Relaxed surfaces of Rb2W3TeO12 (P31c)

Miller indices refer to the conventional cell with roughly a = 7.3 Å, c = 12.1 Å. A slab's termination, or an adsorbate's site, needn't be the most stable one. Unless it was free, the lattice is the bulk crystal's, which may come from another functional.

A (0001) slab (24 O, 4 Rb, 2 Te and 6 W atoms), relaxed in r2SCAN with the first 9 atoms held:
36
Lattice="7.3154 0 0 -3.6577 6.3353 0 0 0 27.5665" pbc="T T F"
O 0.01 1.657 12.606
Rb 3.658 2.112 12.624
O -2.227 5.498 12.606
O 2.217 5.515 12.606
Te 0 0 13.508
Rb 0 4.224 14.058
O 2.166 1.23 14.966
O 5.167 1.261 14.966
O 3.64 3.844 14.966
Rb 3.658 2.112 8.678
O -0.027 2.482 8.799
O -1.494 5.118 8.799
O 1.522 5.071 8.799
O 1.357 0.805 10.41
O 5.94 0.773 10.41
O 3.676 4.758 10.41
W -0.109 2.145 10.477
W 1.855 5.169 10.477
W -1.746 5.357 10.477
O 1.336 3.43 10.987
O -1.355 3.463 10.987
O 0.019 5.777 10.987
O 0.015 1.564 16.587
O -2.311 5.54 16.587
O 2.295 5.566 16.587
W 1.936 0.96 16.659
W 5.516 1.197 16.659
W 3.521 4.178 16.659
O 3.685 0.551 17.136
O 2.292 2.868 17.136
O 4.996 2.916 17.136
Rb 0 4.224 18.275
O 1.448 0.844 18.777
O 5.861 0.832 18.777
O 3.665 4.66 18.777
Te 0 0 19.594

A (10-10) slab (48 O, 8 Rb, 4 Te and 12 W atoms), relaxed in r2SCAN with the first 30 atoms held:
72
Lattice="7.3154 0 0 0 12.2163 0 0 0 28.5706" pbc="T T F"
W 3.48 8.783 12.137
Rb 0 6.172 12.174
Rb 0 10.846 12.174
O 3.668 10.828 12.628
O 3.682 2.547 12.714
O 1.509 0.972 13.024
O 5.824 0.972 13.055
W 1.887 2.675 13.057
W 5.607 2.675 13.365
O 5.088 4.719 13.448
O 2.217 4.719 13.465
O 2.285 8.655 13.521
O 5.006 8.655 13.479
O 0.034 3.159 13.728
Te 3.658 5.622 14.285
Te 3.658 11.73 14.285
O 0.034 9.267 14.843
O 2.285 2.547 15.05
O 5.006 2.547 15.092
O 2.217 10.828 15.105
O 5.088 10.828 15.123
W 5.607 8.783 15.205
O 1.509 7.08 15.546
O 5.824 7.08 15.515
W 1.887 8.783 15.513
O 3.668 4.719 15.943
O 3.682 8.655 15.856
Rb 0 0.063 16.397
W 3.48 2.675 16.433
Rb 0 4.738 16.397
O 1.2 10.51 7.467
O 5.184 8.131 8.174
Te 0.212 0.148 8.298
O 5.957 11.18 8.316
O 2.122 8.01 8.352
W 1.865 9.622 8.891
O 3.621 10.247 8.859
O 1.338 2.189 9.037
Rb 3.922 5.782 9.029
W 5.494 9.525 9.133
O 6.834 4.323 9.151
O 6.292 1.346 9.399
O 7.275 9.243 9.53
O 1.123 11.66 9.751
W 7.269 2.876 9.993
Rb 3.665 0.667 10.368
O 2.258 9.315 10.876
O 4.99 9.313 10.88
O 1.296 3.242 11.387
O 6.03 3.068 11.454
O 3.648 7.097 11.679
O 3.648 0.989 16.891
O 6.03 9.176 17.117
O 1.296 9.35 17.184
O 2.258 3.207 17.695
O 4.99 3.204 17.691
Rb 3.665 6.775 18.203
W 7.269 8.984 18.578
O 1.123 5.552 18.819
O 7.275 3.135 19.041
O 6.292 7.455 19.172
W 5.494 3.417 19.438
O 6.834 10.432 19.419
O 1.338 8.297 19.533
Rb 3.922 11.89 19.542
W 1.865 3.514 19.679
O 3.621 4.139 19.712
O 2.122 1.902 20.218
O 5.957 5.072 20.255
Te 0.212 6.256 20.272
O 5.184 2.023 20.396
O 1.2 4.402 21.103

A (10-12) slab (72 O, 12 Rb, 6 Te and 18 W atoms), relaxed in r2SCAN with the first 49 atoms held:
108
Lattice="7.3154 0 0 0 17.6006 0 0 0 30.4107" pbc="T T F"
O 7.297 15.186 12.347
W 7.137 8.789 12.396
O 2.217 2.364 12.946
O 5.088 2.352 12.958
Te 3.658 3.581 13.027
Te 0 12.381 13.027
O 1.509 5.501 13.201
O 5.824 5.478 13.223
O 5.953 17.414 13.239
O 1.329 17.372 13.279
O 0.01 10.562 13.527
O 1.329 8.212 13.626
O 5.953 8.17 13.666
W 7.137 16.121 13.811
Rb 3.658 10.247 13.856
O 3.682 6.817 14.12
W 1.887 6.659 14.45
W 5.607 6.437 14.664
O 5.943 15.037 14.68
O 1.348 15.067 14.651
Rb 0 2.442 14.888
O 2.166 12.508 14.93
O 5.167 12.485 14.952
O 0.034 6.513 15.264
Rb 3.658 17.527 15.322
O 0.01 17.187 15.624
O 2.285 5.136 15.741
O 3.64 2.799 15.805
O 5.006 5.106 15.77
W 1.949 13.913 15.941
O 3.691 14.51 16.038
O 2.217 7.784 16.205
O 5.088 7.797 16.193
W 5.544 13.691 16.155
O 0.024 13.356 16.301
Rb 0 9.722 16.354
O 3.64 10.626 16.744
W 3.48 4.228 16.793
O 5.875 15.404 17.343
Te 3.658 7.82 17.424
O 1.43 15.392 17.355
Te 0 16.621 17.424
O 2.166 0.918 17.62
O 5.167 0.94 17.598
O 2.295 12.853 17.636
O 4.987 12.811 17.676
O 3.668 6.001 17.925
O 4.987 3.651 18.023
O 2.295 3.609 18.064
O 4.032 3.375 8.187
O 5.259 10.275 8.742
O 2.21 10.027 8.867
O 5.28 12.985 9.139
O 1.858 4.415 9.394
Rb 7.253 14.879 9.442
Rb 2.195 7.268 9.523
W 3.167 3.281 9.665
O 0.209 11.557 9.772
W 5.529 11.465 9.944
O 2.247 1.75 10.122
O 4.895 1.982 10.287
W 1.866 10.893 10.319
O 5.686 16.945 10.5
O 3.636 11.45 10.644
O 1.583 16.765 10.641
Rb 6.928 4.275 10.99
O 3.848 4.23 11.195
O 6.066 9.76 11.335
W 5.508 0.785 11.448
O 0.019 7.359 11.419
O 1.551 9.546 11.445
O 0.01 1.315 11.542
W 1.838 0.534 11.652
O 5.877 12.407 11.827
Rb 3.769 14.449 11.759
O 1.501 12.35 11.872
O 3.649 0.276 11.962
Rb 0.101 5.769 18.011
W 3.488 11.58 18.184
O 7.313 2.294 18.598
W 5.486 2.091 18.848
O 5.29 10.466 18.87
W 1.92 1.869 19.054
Rb 3.569 15.916 19.149
O 2.463 10.486 19.175
O 1.817 7.82 19.544
O 6.05 7.855 19.456
Rb 0.001 13.095 19.497
O 3.69 1.977 19.644
O 5.859 0.369 20.018
O 3.849 12.647 20.072
O 1.337 0.607 20.177
W 5.656 9.38 20.223
Rb 3.494 5.395 20.599
O 0.415 15.802 20.638
O 1.438 3.313 20.71
O 0.159 9.677 20.741
O 5.884 3.051 20.773
O 4.002 8.826 20.812
W 1.966 9.004 20.843
W 6.955 17.261 21.258
O 5.387 10.89 21.664
O 2.446 10.777 21.835
Te 3.87 11.978 21.822
Te 0.044 3.051 21.909
O 1.822 7.995 22.223
O 0.166 1.215 22.386
O 5.869 16.602 22.416

A (10-13) slab (72 O, 12 Rb, 6 Te and 18 W atoms), relaxed in r2SCAN with the first 53 atoms held:
108
Lattice="7.3154 0 0 3.6577 22.5934 0 0 0 29.0573" pbc="T T F"
W 1.949 3.975 12.275
O 8.644 16.098 12.32
O 3.64 0.594 12.423
W 5.544 3.716 12.441
Rb 3.658 7.641 12.371
Rb 7.315 10.193 12.435
O 5.953 16.048 12.351
O 7.34 3.358 12.519
O 3.691 4.542 12.486
O 3.682 14.633 12.533
Te 7.315 20.304 12.544
O 7.325 7.249 12.601
O 7.325 18.422 12.681
W 9.202 14.414 12.826
Rb 3.658 18.049 12.942
W 5.607 14.155 12.993
O 3.64 10.365 13.404
O 7.349 14.112 13.596
O 2.295 2.605 13.731
O 4.987 2.556 13.763
O 5.006 12.633 13.819
O 2.285 12.669 13.796
O 1.43 5.15 13.95
O 5.875 5.165 13.941
W 3.48 1.226 14.041
Te 7.315 6.342 14.256
O 9.482 20.057 14.435
O 5.167 20.031 14.452
O 5.006 0.029 14.659
W 3.48 11.574 14.651
O 5.943 22.587 14.682
O 2.166 8.165 14.818
O 5.167 8.192 14.801
O 5.088 15.191 14.757
O 9.533 15.176 14.767
Rb 7.315 17.048 15.29
O 4.987 10.768 15.745
W 9.264 21.239 15.7
Rb 7.315 2.311 15.796
O 2.295 10.719 15.777
O 3.64 17.858 15.849
Rb 3.658 4.863 15.861
O 7.34 20.622 15.945
W 5.544 20.98 15.867
O 3.691 21.806 15.912
O 3.668 1.919 16.027
O 7.34 9.304 15.959
Te 3.658 14.974 15.969
O 3.668 13.092 16.106
W 5.544 9.085 16.251
W 1.949 8.825 16.418
Rb 7.315 12.72 16.367
O 7.297 5.035 16.83
O 5.212 19.24 7.873
O 9.477 18.98 7.952
O 7.313 5.616 8.975
O 5.199 21.724 9.017
Rb 7.359 13.303 9.09
O 7.449 20.154 9.235
W 5.467 20.028 9.362
Rb 3.633 0.829 9.524
W 9.13 19.38 9.571
O 7.196 15.727 9.939
O 3.6 19.807 10.063
O 6.889 7.986 10.206
O 8.748 17.843 10.386
O 5.96 18.106 10.375
W 7.168 6.289 10.545
O 2.145 2.781 11.047
O 5.183 2.696 11.094
O 1.473 5.472 11.246
W 7.062 16.936 11.165
O 5.754 5.373 11.263
O 5.876 13.436 11.435
O 8.798 13.466 11.423
O 5.839 20.586 11.445
O 8.8 20.554 11.393
Rb 3.719 22.422 11.566
O 3.673 8.838 16.999
O 4.968 19.872 17.21
O 9.622 19.873 17.19
O 1.409 7.28 17.329
O 5.722 7.296 17.291
W 3.456 18.453 17.465
O 5.854 22.526 17.466
O 8.802 22.523 17.461
Te 3.669 1.044 17.674
O 5.207 17.244 17.927
W 7.088 6.348 18.007
O 5.953 14.537 18.011
O 9.029 14.503 18.015
O 5.889 9.938 18.217
O 8.749 10 18.185
O 9.721 17.195 18.152
Rb 3.571 11.973 18.58
W 5.581 15.908 19.034
Rb 3.676 21.735 19.036
O 6.617 5.384 19.357
Te 7.341 9.676 19.37
O 3.897 15.252 19.449
O 7.396 7.837 19.492
W 9.195 15.374 19.533
O 3.813 19.058 19.536
O 7.396 16.06 19.594
O 9.06 14.095 20.668
O 5.291 16.965 20.806
O 9.664 16.916 20.876
Te 3.796 18.046 21.114
